Relaxed point defects in LaZnAsO (R-3m)

Each is one defect in a periodic cell, named by the atoms that it adds and removes. Nearby atoms may have rearranged, and its site needn't be the most stable one. Unless it was free, the lattice is the bulk crystal's, which may come from another functional.

As in place of one La atom (As15La13O14Zn14, charge -2), loosely relaxed in r2SCAN+rVV10:
56
Lattice="-10.2183 -3.5397 0 -8.1746 7.0794 0 -2.0437 -1.1799 -10.6523" pbc="T T T"
O -10.141 -3.509 -9.754
O -12.24 -0.028 -9.759
O -8.24 0.026 -9.76
O -4.152 0.433 -9.833
O -14.696 3.284 -9.844
O -10.225 3.482 -9.758
O -16.374 0.005 -9.748
As -11.405 5.012 -9.579
La -12.269 -2.434 -9.159
La -18.4 1.25 -9.171
La -8.137 -2.353 -9.135
La -14.31 1.159 -9.136
La -10.276 1.16 -9.124
La -6.179 1.184 -9.142
As -14.311 -1.198 -6.957
As -10.247 -1.195 -6.967
As -6.123 -1.188 -7.018
As -16.36 2.345 -6.962
As -12.284 2.363 -6.999
As -8.207 2.365 -6.99
As -10.263 5.863 -6.999
Zn -10.25 -3.566 -6.264
Zn -8.151 -0.022 -6.253
Zn -4.108 -0.02 -6.268
Zn -10.26 3.53 -6.251
Zn -14.289 3.563 -6.3
Zn -12.28 0.036 -6.223
Zn -6.14 3.529 -6.241
Zn -14.308 -1.21 -4.388
Zn -10.229 -1.182 -4.406
Zn -6.152 -1.185 -4.447
Zn -12.281 2.322 -4.436
Zn -16.35 2.37 -4.399
Zn -8.195 2.363 -4.409
Zn -10.257 5.877 -4.379
As -10.24 -3.544 -3.639
As -12.268 -0.027 -3.597
As -8.189 0.007 -3.635
As -4.1 -0.015 -3.61
As -14.301 3.542 -3.627
As -10.235 3.532 -3.62
As -6.135 3.548 -3.64
La -8.166 -2.361 -1.485
La -14.302 1.161 -1.486
La -10.217 1.18 -1.49
La -6.149 1.191 -1.5
La -8.161 4.728 -1.548
La -2.022 1.197 -1.431
La -12.286 4.694 -1.415
O -10.158 -1.165 -0.915
O -6.149 -1.121 -0.91
O -16.328 2.344 -0.896
O -12.242 2.272 -0.896
O -8.192 2.391 -0.875
O -4.171 2.365 -0.906
O -10.197 5.853 -0.867

As in place of one La atom (As15La13O14Zn14, charge -4), loosely relaxed in r2SCAN+rVV10:
56
Lattice="-10.2183 -3.5397 0 -8.1746 7.0794 0 -2.0437 -1.1799 -10.6523" pbc="T T T"
O -8.752 2.685 -10.166
O -14.432 -2.313 -9.979
O -14.694 3.271 -9.836
O -10.19 -3.496 -9.75
O -8.297 -0.12 -9.734
O -12.233 -0.004 -9.738
O -16.334 0.125 -9.734
As -11.469 5.011 -9.725
La -18.433 1.184 -9.177
La -6.367 1.345 -9.189
La -12.327 -2.383 -9.136
La -8.18 -2.407 -9.123
La -14.297 1.127 -9.134
La -10.208 1.195 -9.142
As -10.265 -1.179 -6.952
As -6.147 -1.144 -7.044
As -12.279 2.36 -6.997
As -10.288 5.884 -7.024
As -14.355 -1.178 -6.904
As -16.382 2.36 -6.939
As -8.24 2.388 -6.885
Zn -4.126 -0.01 -6.255
Zn -14.288 3.592 -6.333
Zn -10.279 -3.555 -6.224
Zn -12.298 0.04 -6.197
Zn -8.174 -0.02 -6.225
Zn -10.298 3.579 -6.224
Zn -6.166 3.561 -6.2
Zn -10.265 -1.216 -4.37
Zn -6.156 -1.186 -4.447
Zn -12.29 2.288 -4.43
Zn -4.134 2.324 -4.366
Zn -16.371 2.367 -4.372
Zn -8.239 2.351 -4.357
Zn -10.27 5.876 -4.358
As -14.304 3.531 -3.657
As -10.262 -3.567 -3.601
As -12.31 -0.065 -3.565
As -8.216 -0.016 -3.634
As -4.122 -0.017 -3.592
As -10.267 3.528 -3.599
As -6.173 3.54 -3.6
La -8.172 -2.332 -1.492
La -10.287 1.13 -1.481
La -14.355 1.157 -1.451
La -6.235 1.194 -1.467
La -12.293 4.688 -1.416
La -8.076 4.68 -1.378
La -2.052 1.19 -1.283
O -16.248 2.5 -0.966
O -10.209 5.816 -1.005
O -10.141 -1.191 -0.922
O -6.144 -1.142 -0.911
O -12.274 2.285 -0.908
O -8.354 2.292 -0.926
O -4.281 2.301 -0.927

As in place of one La atom (As15La13O14Zn14, charge -6), loosely relaxed in r2SCAN+rVV10:
56
Lattice="-10.2183 -3.5397 0 -8.1746 7.0794 0 -2.0437 -1.1799 -10.6523" pbc="T T T"
O -15.79 2.716 -10.182
O -9.05 3.021 -10.007
As -12.398 3.357 -9.881
O -4.15 0.497 -9.821
O -10.251 -3.348 -9.733
O -16.282 -0.064 -9.723
O -12.241 -0.097 -9.717
O -8.187 -0.02 -9.73
La -8.17 -2.379 -9.154
La -18.156 1.304 -9.178
La -12.304 -2.347 -9.109
La -14.268 1.218 -9.133
La -6.217 1.221 -9.143
La -10.268 1.306 -9.096
As -10.183 5.859 -7.16
As -6.07 -1.181 -7.072
As -10.187 -1.159 -6.964
As -14.3 -1.156 -6.931
As -16.292 2.403 -6.893
As -8.153 2.399 -6.893
As -12.211 2.333 -6.821
Zn -3.977 -0.052 -6.304
Zn -8.093 -0.001 -6.252
Zn -14.203 3.59 -6.297
Zn -10.302 -3.569 -6.217
Zn -16.321 0.042 -6.192
Zn -12.24 0.008 -6.152
Zn -10.215 3.651 -6.217
Zn -6.172 -1.154 -4.501
Zn -14.358 -1.107 -4.373
Zn -10.233 -1.105 -4.394
Zn -16.315 2.435 -4.371
Zn -8.176 2.423 -4.371
Zn -12.26 2.321 -4.346
As -10.149 -3.44 -3.667
As -4.186 0.076 -3.742
Zn -10.234 5.993 -3.714
As -8.181 0.062 -3.635
As -14.276 3.605 -3.614
As -10.219 3.564 -3.615
As -6.162 3.651 -3.568
As -12.291 -0.004 -3.533
O -10.257 6.158 -1.615
La -8.091 -2.242 -1.46
La -6.158 1.292 -1.47
La -10.204 1.236 -1.437
La -14.332 1.278 -1.427
La -2.059 1.302 -1.42
La -12.302 4.678 -1.391
La -8.223 4.768 -1.277
O -12.255 2.149 -0.966
O -10.149 -1.179 -0.898
O -6.079 -0.959 -0.926
O -8.202 2.269 -0.92
O -4.182 2.435 -0.904
O -16.332 2.607 -0.917

As in place of one La atom (As15La13O14Zn14, charge -5, atomic moments summing to 0.6 μB), loosely relaxed in r2SCAN+rVV10:
56
Lattice="-10.2183 -3.5397 0 -8.1746 7.0794 0 -2.0437 -1.1799 -10.6523" pbc="T T T"
O -15.817 2.684 -10.209
O -9.11 3.05 -9.977
O -4.138 0.487 -9.829
O -10.242 -3.344 -9.74
O -16.282 -0.077 -9.731
O -12.239 -0.059 -9.74
O -8.201 -0.017 -9.739
As -12.476 3.646 -9.67
La -8.144 -2.389 -9.151
La -14.294 1.198 -9.16
La -18.16 1.311 -9.168
La -12.295 -2.341 -9.11
La -6.197 1.205 -9.131
La -10.229 1.263 -9.12
As -10.167 5.891 -7.142
As -6.081 -1.15 -7.041
As -10.178 -1.141 -6.969
As -12.216 2.408 -6.959
As -14.294 -1.141 -6.939
As -16.282 2.419 -6.894
As -8.153 2.417 -6.898
Zn -3.97 -0.044 -6.295
Zn -14.211 3.616 -6.28
Zn -10.292 -3.547 -6.209
Zn -8.093 0.028 -6.234
Zn -16.318 0.055 -6.205
Zn -12.237 0.059 -6.22
Zn -10.207 3.676 -6.223
Zn -6.163 -1.148 -4.486
Zn -14.357 -1.134 -4.38
Zn -10.235 -1.14 -4.407
Zn -12.271 2.326 -4.394
Zn -16.337 2.422 -4.372
Zn -8.168 2.406 -4.375
As -4.161 0.055 -3.713
Zn -10.23 5.949 -3.709
As -10.167 -3.463 -3.637
As -12.292 -0.008 -3.588
As -8.183 0.039 -3.622
As -10.233 3.531 -3.631
As -14.275 3.587 -3.63
As -6.159 3.637 -3.565
La -8.087 -2.262 -1.458
La -10.195 1.18 -1.47
La -6.151 1.276 -1.484
O -10.259 6.037 -1.513
La -14.323 1.264 -1.434
La -2.066 1.258 -1.408
La -12.327 4.651 -1.385
La -8.198 4.754 -1.266
O -12.215 2.171 -0.962
O -10.161 -1.196 -0.904
O -6.052 -0.974 -0.928
O -8.222 2.294 -0.912
O -4.17 2.419 -0.907
O -16.333 2.574 -0.921

As in place of one Zn atom (As15La14O14Zn13, charge +3), loosely relaxed in r2SCAN+rVV10:
56
Lattice="-10.2183 -3.5397 0 -8.1746 7.0794 0 -2.0437 -1.1799 -10.6523" pbc="T T T"
O -16.354 -0.002 -9.781
O -12.254 -0.013 -9.762
O -8.182 0.01 -9.766
O -14.3 3.55 -9.773
O -10.245 -3.55 -9.726
O -4.047 -0.022 -9.735
O -10.219 3.587 -9.732
La -14.305 1.171 -9.153
La -12.294 4.7 -9.155
La -8.177 -2.352 -9.128
La -12.255 -2.328 -9.122
La -18.349 1.161 -9.14
La -10.211 1.185 -9.128
La -6.128 1.176 -9.145
As -14.306 -1.151 -7.018
As -10.216 -1.15 -7.019
As -6.153 -1.199 -7.033
As -16.308 2.339 -7.022
As -12.282 2.34 -7.028
As -8.139 2.346 -7.025
As -10.21 5.897 -6.774
Zn -10.075 -3.467 -6.356
Zn -4.206 0.072 -6.362
Zn -10.211 3.398 -6.358
Zn -8.17 0.005 -6.272
Zn -14.295 3.547 -6.264
Zn -12.251 0.003 -6.249
Zn -6.124 3.539 -6.244
Zn -6.204 -1.239 -4.478
Zn -14.24 -1.117 -4.459
Zn -10.239 -1.138 -4.462
Zn -16.33 2.253 -4.467
Zn -8.105 2.34 -4.477
Zn -12.386 2.378 -4.479
As -10.228 5.906 -4.361
As -10.203 -3.547 -3.699
As -4.086 -0.008 -3.707
As -10.239 3.575 -3.709
As -8.174 0.01 -3.649
As -12.226 0.059 -3.635
As -6.103 3.49 -3.625
As -14.382 3.551 -3.635
La -14.3 1.177 -1.505
La -10.206 1.171 -1.462
La -6.145 1.193 -1.457
La -12.294 4.706 -1.466
La -8.164 -2.346 -1.443
La -2.029 1.204 -1.449
La -8.144 4.722 -1.447
O -10.21 -1.166 -0.863
O -6.145 -1.185 -0.864
O -4.064 2.332 -0.877
O -16.345 2.363 -0.871
O -12.245 2.365 -0.886
O -8.169 2.379 -0.867
O -10.222 5.894 -0.924

As in place of one Zn atom (As15La14O14Zn13, charge +1), relaxed in r2SCAN+rVV10:
56
Lattice="-10.2183 -3.5397 0 -8.1746 7.0794 0 -2.0437 -1.1799 -10.6523" pbc="T T T"
O -10.205 -3.527 -9.76
O -16.346 0 -9.779
O -12.264 -0.007 -9.765
O -8.185 0.008 -9.766
O -4.093 0.004 -9.772
O -14.303 3.54 -9.771
O -10.209 3.539 -9.768
La -12.264 4.714 -9.154
La -12.259 -2.368 -9.141
La -8.167 -2.355 -9.133
La -18.379 1.177 -9.144
La -14.305 1.173 -9.145
La -10.22 1.177 -9.137
La -6.133 1.183 -9.146
As -10.215 5.892 -7.073
As -14.306 -1.171 -7.007
As -10.221 -1.177 -7.007
As -6.141 -1.188 -7.012
As -16.329 2.348 -7.009
As -12.264 2.341 -7.009
As -8.159 2.34 -7.008
Zn -10.169 -3.523 -6.302
Zn -4.125 0.022 -6.311
Zn -14.291 3.546 -6.258
Zn -10.206 3.491 -6.321
Zn -6.129 3.542 -6.25
Zn -12.255 -0.004 -6.247
Zn -8.18 -0.01 -6.246
Zn -6.178 -1.192 -4.435
Zn -14.297 -1.12 -4.438
Zn -10.236 -1.14 -4.433
Zn -16.313 2.33 -4.436
Zn -12.303 2.354 -4.435
Zn -8.127 2.356 -4.442
As -10.234 5.887 -4.399
As -10.155 -3.504 -3.648
As -12.259 0.018 -3.633
As -8.195 0.018 -3.646
As -4.151 0.045 -3.646
As -10.206 3.473 -3.636
As -6.12 3.544 -3.634
As -14.306 3.556 -3.647
La -8.147 -2.352 -1.476
La -14.302 1.183 -1.507
La -10.218 1.159 -1.478
La -6.146 1.191 -1.483
La -2.045 1.194 -1.489
La -12.27 4.713 -1.482
La -8.159 4.718 -1.482
O -10.213 -1.191 -0.876
O -6.119 -1.177 -0.87
O -16.343 2.366 -0.875
O -12.253 2.362 -0.878
O -8.175 2.363 -0.876
O -4.087 2.352 -0.879
O -10.215 5.896 -0.89

La in place of one O atom (As14La15O13Zn14, charge +1), loosely relaxed in r2SCAN+rVV10:
56
Lattice="-10.2183 -3.5397 0 -8.1746 7.0794 0 -2.0437 -1.1799 -10.6523" pbc="T T T"
O -4.089 0.059 -9.789
O -14.385 3.508 -9.76
O -10.18 3.511 -9.775
O -10.287 -3.546 -9.748
O -8.13 -0.055 -9.73
O -16.336 -0.005 -9.718
O -12.231 0.075 -9.73
La -12.288 4.703 -9.215
La -8.207 -2.377 -9.117
La -12.255 -2.319 -9.138
La -18.37 1.175 -9.137
La -14.292 1.157 -9.115
La -10.193 1.163 -9.116
La -6.149 1.166 -9.113
As -10.249 5.88 -7.173
As -14.285 -1.198 -6.981
As -10.212 -1.195 -6.973
As -6.117 -1.2 -7.008
As -16.368 2.339 -6.981
As -8.175 2.345 -6.972
As -12.26 2.398 -7.014
Zn -10.24 -3.55 -6.305
Zn -12.237 0.034 -6.286
Zn -4.088 -0.016 -6.296
Zn -14.327 3.54 -6.281
Zn -6.117 3.515 -6.281
Zn -10.201 3.551 -6.296
Zn -8.163 -0.012 -6.213
Zn -10.23 5.901 -4.773
Zn -14.211 -1.187 -4.422
Zn -10.209 -1.161 -4.389
Zn -6.154 -1.177 -4.407
Zn -16.425 2.287 -4.417
Zn -8.166 2.344 -4.389
Zn -12.303 2.471 -4.435
As -10.297 -3.564 -3.668
As -4.026 -0.032 -3.672
As -12.223 0.129 -3.711
As -14.432 3.532 -3.69
As -6.053 3.462 -3.687
As -10.208 3.628 -3.678
As -8.174 0.01 -3.626
La -10.225 5.893 -1.811
La -8.334 -2.37 -1.479
La -12.257 -1.882 -1.513
La -6.035 1.055 -1.474
La -14.302 1.184 -1.498
La -10.153 1.344 -1.485
La -12.663 4.497 -1.511
La -7.786 4.482 -1.508
O -6.309 -1.258 -0.862
O -10.19 -0.979 -0.862
O -12.295 2.242 -0.855
O -8.011 2.237 -0.852
O -16.223 2.357 -0.866
O -4.154 2.459 -0.859

La in place of one O atom (As14La15O13Zn14, charge +3, atomic moments summing to 1.2 μB), loosely relaxed in r2SCAN+rVV10:
56
Lattice="-10.2183 -3.5397 0 -8.1746 7.0794 0 -2.0437 -1.1799 -10.6523" pbc="T T T"
O -4.125 -0.296 -10.011
O -14.076 3.727 -10.001
O -10.524 3.712 -10.042
O -10.28 -3.562 -9.757
O -16.343 0.003 -9.74
O -8.15 -0.046 -9.745
O -12.232 0.07 -9.742
La -12.243 -2.367 -9.153
La -18.417 1.193 -9.185
La -14.273 1.166 -9.152
La -10.235 1.198 -9.162
La -6.161 1.156 -9.152
La -8.176 -2.348 -9.149
La -12.302 4.763 -8.662
As -14.29 -1.234 -7.052
As -16.378 2.34 -7.073
As -10.211 -1.196 -7.024
As -12.25 2.342 -6.963
As -8.21 2.371 -7.036
As -10.17 5.936 -6.958
As -6.176 -1.132 -6.891
Zn -6.109 3.505 -6.4
Zn -12.253 -0.018 -6.328
Zn -14.363 3.522 -6.302
Zn -10.172 -3.512 -6.22
Zn -8.232 0.042 -6.209
Zn -4.074 0.001 -6.168
Zn -10.19 3.566 -6.203
Zn -14.165 -1.251 -4.476
Zn -16.453 2.272 -4.507
Zn -10.206 5.917 -4.481
Zn -10.198 -1.188 -4.424
Zn -8.195 2.344 -4.439
Zn -12.287 2.477 -4.432
Zn -6.144 -1.138 -4.349
As -12.216 0.134 -3.787
As -6.005 3.415 -3.824
As -14.47 3.509 -3.778
As -10.277 -3.569 -3.55
As -8.197 0.02 -3.632
As -10.208 3.631 -3.56
As -3.995 -0.046 -3.49
La -12.758 4.429 -1.656
La -7.679 4.436 -1.743
La -12.252 -1.793 -1.635
La -8.314 -2.362 -1.506
La -6.082 1.067 -1.499
La -14.292 1.169 -1.513
La -10.152 1.31 -1.505
La -10.129 5.822 -1.173
O -6.28 -1.249 -0.863
O -16.234 2.333 -0.897
O -12.292 2.257 -0.866
O -8.033 2.286 -0.874
O -4.162 2.432 -0.873
O -10.188 -1.011 -0.85

La in place of one O atom (As14La15O13Zn14, charge +5), relaxed in r2SCAN+rVV10:
56
Lattice="-10.2183 -3.5397 0 -8.1746 7.0794 0 -2.0437 -1.1799 -10.6523" pbc="T T T"
O -4.077 -0.492 -10.064
O -13.903 3.794 -10.063
O -10.579 3.742 -10.047
O -10.274 -3.544 -9.782
O -16.346 -0.008 -9.762
O -8.161 -0.035 -9.781
O -12.239 0.056 -9.776
La -12.24 -2.379 -9.175
La -8.176 -2.335 -9.177
La -18.415 1.199 -9.196
La -14.276 1.159 -9.18
La -10.234 1.194 -9.187
La -6.168 1.156 -9.181
La -12.275 4.782 -8.283
As -14.305 -1.238 -7.095
As -16.375 2.343 -7.111
As -8.208 2.38 -7.062
As -10.213 -1.187 -7.047
As -6.235 -1.113 -6.853
As -12.237 2.287 -6.919
As -10.125 5.964 -6.848
Zn -6.114 3.511 -6.441
Zn -12.266 -0.074 -6.347
Zn -14.391 3.487 -6.288
Zn -10.128 -3.476 -6.229
Zn -8.279 0.075 -6.209
Zn -4.092 0.043 -6.123
Zn -10.145 3.554 -6.15
Zn -16.457 2.271 -4.56
Zn -14.173 -1.232 -4.525
Zn -10.202 -1.178 -4.453
Zn -8.17 2.33 -4.475
Zn -12.284 2.477 -4.427
Zn -6.193 -1.144 -4.338
Zn -10.207 5.913 -4.321
As -5.996 3.425 -3.861
As -12.226 0.139 -3.779
As -14.478 3.493 -3.772
As -10.246 -3.553 -3.552
As -8.214 0.025 -3.621
As -4.046 -0.024 -3.522
As -10.205 3.604 -3.524
La -7.697 4.46 -1.873
La -12.261 -1.888 -1.797
La -12.72 4.478 -1.81
La -8.287 -2.346 -1.516
La -6.091 1.096 -1.522
La -14.296 1.174 -1.507
La -10.162 1.268 -1.519
O -6.207 -1.27 -0.887
O -10.273 -1.072 -0.879
O -16.305 2.314 -0.909
O -12.314 2.356 -0.895
O -8.057 2.363 -0.907
O -4.071 2.404 -0.9
La -10.167 5.826 -0.63

La in place of one O atom (As14La15O13Zn14, charge -1), loosely relaxed in r2SCAN+rVV10:
56
Lattice="-10.2183 -3.5397 0 -8.1746 7.0794 0 -2.0437 -1.1799 -10.6523" pbc="T T T"
O -10.271 -3.531 -9.738
O -16.334 -0.009 -9.714
O -8.145 -0.041 -9.722
O -12.236 0.055 -9.729
O -4.095 0.132 -9.694
O -14.428 3.487 -9.677
O -10.098 3.472 -9.688
La -12.291 4.713 -9.296
La -8.208 -2.372 -9.108
La -12.258 -2.308 -9.133
La -18.351 1.176 -9.124
La -14.289 1.158 -9.106
La -10.199 1.165 -9.106
La -6.154 1.168 -9.101
As -10.254 5.873 -7.242
As -14.293 -1.181 -6.974
As -10.221 -1.178 -6.978
As -6.133 -1.209 -7.022
As -16.346 2.335 -6.982
As -8.152 2.34 -6.969
As -12.269 2.37 -7.03
Zn -10.23 -3.551 -6.34
Zn -12.25 0.027 -6.251
Zn -4.102 -0.013 -6.332
Zn -14.304 3.542 -6.257
Zn -10.208 3.523 -6.34
Zn -8.16 -0.017 -6.208
Zn -6.117 3.527 -6.219
Zn -10.223 5.897 -4.894
Zn -6.184 -1.186 -4.406
Zn -14.269 -1.147 -4.393
Zn -10.219 -1.128 -4.384
Zn -16.36 2.314 -4.397
Zn -8.14 2.325 -4.377
Zn -12.301 2.406 -4.428
As -10.204 -3.508 -3.771
As -4.125 0.02 -3.772
As -10.204 3.511 -3.782
As -12.247 0.076 -3.659
As -14.364 3.54 -3.667
As -8.181 0.003 -3.611
As -6.094 3.507 -3.632
La -10.223 5.898 -2.192
La -8.318 -2.375 -1.469
La -6.04 1.075 -1.468
La -14.298 1.183 -1.487
La -10.167 1.328 -1.484
La -12.266 -2.031 -1.419
La -12.56 4.559 -1.411
La -7.893 4.551 -1.408
O -10.188 -1.002 -0.857
O -6.297 -1.236 -0.846
O -12.302 2.246 -0.837
O -8.036 2.242 -0.839
O -16.22 2.372 -0.848
O -4.161 2.459 -0.842

La in place of one O atom (As14La15O13Zn14, charge +2, atomic moments summing to 1.8 μB), loosely relaxed in r2SCAN+rVV10:
56
Lattice="-10.2183 -3.5397 0 -8.1746 7.0794 0 -2.0437 -1.1799 -10.6523" pbc="T T T"
O -4.097 -0.267 -9.987
O -14.096 3.677 -9.957
O -10.464 3.664 -9.995
O -10.279 -3.556 -9.757
O -16.342 0.002 -9.744
O -8.144 -0.049 -9.745
O -12.237 0.073 -9.742
La -12.249 -2.373 -9.154
La -8.163 -2.354 -9.151
La -18.414 1.196 -9.174
La -14.278 1.176 -9.157
La -10.23 1.195 -9.157
La -6.156 1.152 -9.153
La -12.276 4.736 -8.702
As -14.292 -1.232 -7.074
As -16.371 2.34 -7.073
As -10.206 -1.201 -7.024
As -12.246 2.339 -6.956
As -8.204 2.369 -7.038
As -10.164 5.929 -6.979
As -6.17 -1.139 -6.915
Zn -6.107 3.506 -6.384
Zn -12.254 -0.024 -6.33
Zn -14.357 3.523 -6.299
Zn -10.173 -3.519 -6.211
Zn -8.224 0.041 -6.212
Zn -4.068 -0.003 -6.178
Zn -10.184 3.567 -6.194
Zn -14.186 -1.24 -4.486
Zn -16.455 2.271 -4.495
Zn -10.209 5.916 -4.489
Zn -10.201 -1.192 -4.419
Zn -6.158 -1.146 -4.364
Zn -8.196 2.35 -4.43
Zn -12.282 2.475 -4.423
As -12.224 0.124 -3.794
As -6.022 3.428 -3.826
As -14.466 3.51 -3.773
As -10.279 -3.57 -3.564
As -8.199 0.022 -3.633
As -4.014 -0.038 -3.555
As -10.206 3.635 -3.568
La -7.67 4.427 -1.666
La -12.265 -1.788 -1.627
La -12.753 4.453 -1.648
La -8.325 -2.359 -1.504
La -6.056 1.062 -1.501
La -14.299 1.182 -1.522
La -10.156 1.317 -1.503
La -10.21 5.878 -1.206
O -6.294 -1.251 -0.865
O -10.191 -1.002 -0.854
O -12.296 2.257 -0.876
O -8.033 2.252 -0.866
O -16.221 2.356 -0.886
O -4.169 2.455 -0.875

La in place of one O atom (As14La15O13Zn14, charge +4, atomic moments summing to 0.6 μB), loosely relaxed in r2SCAN+rVV10:
56
Lattice="-10.2183 -3.5397 0 -8.1746 7.0794 0 -2.0437 -1.1799 -10.6523" pbc="T T T"
O -4.155 -0.435 -10.049
O -10.571 3.656 -10.041
O -13.927 3.82 -10.047
O -10.28 -3.549 -9.772
O -16.337 -0.02 -9.753
O -8.162 -0.029 -9.779
O -12.237 0.061 -9.768
La -12.252 -2.386 -9.18
La -8.187 -2.327 -9.164
La -6.155 1.14 -9.186
La -18.425 1.196 -9.197
La -14.271 1.158 -9.162
La -10.236 1.212 -9.192
La -12.351 4.763 -8.402
As -14.307 -1.241 -7.09
As -16.381 2.345 -7.117
As -8.219 2.382 -7.056
As -10.221 -1.193 -7.043
As -12.249 2.294 -6.908
As -10.161 5.951 -6.901
As -6.241 -1.116 -6.843
Zn -6.12 3.51 -6.45
Zn -12.268 -0.068 -6.34
Zn -14.389 3.492 -6.266
Zn -10.162 -3.499 -6.234
Zn -8.283 0.075 -6.205
Zn -10.172 3.567 -6.169
Zn -4.098 0.024 -6.143
Zn -16.424 2.278 -4.562
Zn -14.168 -1.244 -4.511
Zn -8.189 2.342 -4.467
Zn -10.194 -1.181 -4.445
Zn -12.275 2.476 -4.399
Zn -10.205 5.913 -4.371
Zn -6.182 -1.146 -4.324
As -5.993 3.423 -3.871
As -12.217 0.125 -3.765
As -14.455 3.504 -3.752
As -10.235 -3.562 -3.584
As -8.211 0.03 -3.62
As -4.028 -0.032 -3.521
As -10.197 3.626 -3.518
La -7.657 4.468 -1.864
La -12.247 -1.893 -1.758
La -12.721 4.482 -1.707
La -8.305 -2.364 -1.515
La -6.09 1.096 -1.523
La -14.277 1.172 -1.507
La -10.157 1.282 -1.516
O -6.243 -1.248 -0.867
O -10.255 -1.035 -0.877
O -16.247 2.322 -0.903
O -12.304 2.336 -0.869
O -8.045 2.35 -0.92
O -4.087 2.408 -0.908
La -10.053 5.843 -0.76

La in place of one As atom (As13La15O14Zn14, charge +2, atomic moments summing to 1.1 μB), relaxed in r2SCAN+rVV10:
56
Lattice="-10.2183 -3.5397 0 -8.1746 7.0794 0 -2.0437 -1.1799 -10.6523" pbc="T T T"
O -16.386 -0.061 -9.811
O -8.233 -0.057 -9.806
O -4.137 -0.06 -9.819
O -12.318 -0.009 -9.832
O -14.388 3.509 -9.804
O -10.289 3.535 -9.826
O -10.377 -3.605 -9.702
La -12.376 -2.304 -9.257
La -8.249 -2.394 -9.181
La -18.403 1.065 -9.224
La -14.354 1.13 -9.163
La -6.205 1.138 -9.158
La -10.259 1.152 -9.183
La -12.349 4.669 -9.242
As -12.249 2.332 -7.077
As -8.281 2.44 -7.065
As -14.292 -1.367 -7.03
As -6.253 -1.257 -7.026
As -10.301 -1.156 -7.038
As -16.442 2.248 -7.024
Zn -10.412 3.93 -6.476
Zn -3.942 -0.493 -6.397
Zn -14.283 3.371 -6.359
Zn -12.376 -0.004 -6.276
Zn -8.237 0.168 -6.331
Zn -6.119 3.372 -6.288
La -11.06 -3.878 -6.187
Zn -8.332 -2.44 -5.701
Zn -14.325 -1.197 -4.493
Zn -12.312 2.369 -4.499
Zn -8.214 2.368 -4.503
Zn -6.142 -1.195 -4.424
Zn -10.302 -1.13 -4.367
Zn -16.401 2.249 -4.409
As -4.12 -0.001 -3.769
As -10.256 3.53 -3.826
As -12.328 0.025 -3.689
As -8.21 -0.004 -3.715
As -14.375 3.514 -3.717
As -6.157 3.472 -3.684
As -10.224 -3.529 -3.497
Zn -10.307 5.85 -3.476
La -14.344 1.137 -1.557
La -10.261 1.199 -1.578
La -8.246 -2.385 -1.481
La -6.175 1.138 -1.543
La -2.126 1.229 -1.521
La -12.405 4.634 -1.523
La -8.166 4.647 -1.525
O -10.315 5.833 -1.04
O -10.281 -1.153 -0.926
O -6.231 -1.241 -0.896
O -16.363 2.318 -0.919
O -12.313 2.325 -0.916
O -8.201 2.325 -0.919
O -4.156 2.324 -0.9

La in place of one As atom (As13La15O14Zn14, charge +4), relaxed in r2SCAN+rVV10:
56
Lattice="-10.2183 -3.5397 0 -8.1746 7.0794 0 -2.0437 -1.1799 -10.6523" pbc="T T T"
O -10.318 -3.546 -9.781
O -16.404 0.027 -9.818
O -12.283 0.019 -9.802
O -8.221 0.029 -9.81
O -4.131 -0.018 -9.841
O -14.346 3.566 -9.819
O -10.26 3.636 -9.828
La -18.379 1.189 -9.36
La -12.339 4.742 -9.266
La -12.319 -2.325 -9.19
La -8.228 -2.315 -9.182
La -14.338 1.154 -9.195
La -10.254 1.214 -9.216
La -6.176 1.185 -9.187
As -14.332 -1.283 -7.067
As -10.293 -1.072 -7.068
As -6.157 -1.146 -7.084
As -12.393 2.36 -7.099
As -8.211 2.517 -7.064
As -16.417 2.311 -7.038
Zn -3.753 -0.29 -6.548
Zn -12.418 -0.008 -6.284
Zn -8.165 0.089 -6.325
Zn -14.343 3.621 -6.266
Zn -6.03 3.468 -6.208
Zn -10.355 2.512 -5.999
Zn -9.147 -2.81 -5.937
La -9.086 5.346 -5.925
Zn -6.141 -1.114 -4.55
Zn -14.284 -1.221 -4.518
Zn -10.341 -0.999 -4.427
Zn -12.479 2.402 -4.424
Zn -16.302 2.289 -4.334
Zn -8.121 2.334 -4.339
As -4.137 0.024 -3.79
As -10.222 -3.474 -3.701
As -8.203 0.013 -3.72
As -12.346 0.08 -3.689
As -10.266 3.537 -3.729
As -6.11 3.518 -3.672
As -14.4 3.637 -3.685
Zn -10.343 5.949 -3.337
La -14.316 1.189 -1.567
La -8.243 -2.29 -1.532
La -10.244 1.208 -1.53
La -6.147 1.181 -1.54
La -2.105 1.324 -1.527
La -12.429 4.686 -1.504
La -8.127 4.686 -1.539
O -10.26 5.888 -1.171
O -16.358 2.381 -0.986
O -6.21 -1.168 -0.897
O -10.268 -1.126 -0.923
O -12.298 2.356 -0.919
O -8.194 2.393 -0.926
O -4.126 2.392 -0.912
